Relaxed structures from a DFT study of the gas-phase ligand exchange RuCp2 + AlCl3 → RuCpCl + AlCpCl2

They can include metastable forms and fragments. Learned potentials proposed many of the starting structures.

A free molecule (10 C, 10 H and 1 Ru atoms, singlet), relaxed in ωB97X-D3(BJ):
21
pbc="F F F"
Ru 0 0 0
C -1.244 -0.648 -1.655
H -1.349 -1.682 -1.98
C -2.059 0.016 -0.683
H -2.892 -0.426 -0.138
C -1.592 1.363 -0.56
H -2.008 2.128 0.095
C -0.489 1.533 -1.456
H 0.082 2.449 -1.602
C -0.273 0.29 -2.132
H 0.491 0.094 -2.884
C 0.276 -0.283 2.133
H -0.486 -0.08 2.885
C 1.25 0.649 1.65
H 1.36 1.684 1.971
C 2.06 -0.022 0.679
H 2.895 0.413 0.131
C 1.587 -1.368 0.563
H 1.999 -2.137 -0.09
C 0.484 -1.529 1.461
H -0.091 -2.441 1.611

A free molecule (5 C, 1 Cl, 5 H and 1 Ru atoms, singlet), relaxed in ωB97X-D3(BJ):
12
pbc="F F F"
Ru -0.081 1.243 0.095
C 1.228 -0.394 0.269
H 2.299 -0.302 0.448
C 0.586 -0.378 -1.016
H 1.082 -0.283 -1.982
C -0.831 -0.479 -0.797
H -1.602 -0.475 -1.566
C -1.05 -0.563 0.62
H -2.021 -0.617 1.113
C 0.218 -0.52 1.273
H 0.384 -0.53 2.35
Cl -0.211 3.3 -0.808

The reactants' complex (1 Al, 10 C, 3 Cl, 10 H and 1 Ru atoms, singlet), relaxed in ωB97X-D3(BJ):
25
pbc="F F F"
Ru 0.548 0.131 0.475
C -0.922 -0.712 -0.86
H -0.893 -1.8 -0.973
C -1.586 0.016 0.214
H -2.302 -0.41 0.913
C -1.202 1.382 0.106
H -1.565 2.192 0.735
C -0.289 1.519 -0.986
H 0.159 2.452 -1.325
C -0.086 0.242 -1.579
H 0.517 0.014 -2.455
C 2.032 0.986 1.796
H 2.134 2.054 1.989
C 2.695 0.252 0.762
H 3.385 0.664 0.027
C 2.281 -1.112 0.854
H 2.605 -1.925 0.206
C 1.367 -1.224 1.953
H 0.876 -2.137 2.288
C 1.218 0.072 2.537
H 0.589 0.322 3.39
Al -2.623 -0.693 -2.285
Cl -1.696 -1.615 -3.943
Cl -3.281 1.276 -2.598
Cl -3.963 -1.946 -1.241

An intermediate (1 Al, 10 C, 3 Cl, 10 H and 1 Ru atoms, singlet), relaxed in ωB97X-D3(BJ):
25
pbc="F F F"
Ru -0.366 0.625 -0.284
C -1.177 2.376 0.599
H -1.919 2.339 1.397
C 0.246 2.312 0.786
H 0.752 2.251 1.748
C 0.868 2.325 -0.508
H 1.939 2.299 -0.707
C -0.177 2.34 -1.488
H -0.042 2.322 -2.569
C -1.443 2.39 -0.8
H -2.426 2.399 -1.269
C 0.501 -1.993 -1.559
H 0.176 -2.2 -2.58
C 1.231 -0.823 -1.141
H 1.726 -0.122 -1.815
C 1.402 -0.888 0.254
H 2.062 -0.264 0.857
C 0.8 -2.134 0.72
H 1.238 -2.682 1.567
C 0.296 -2.806 -0.46
H -0.235 -3.76 -0.452
Al -0.92 -1.7 1.74
Cl -2.26 -0.842 0.24
Cl -0.54 -0.255 3.253
Cl -1.732 -3.509 2.47
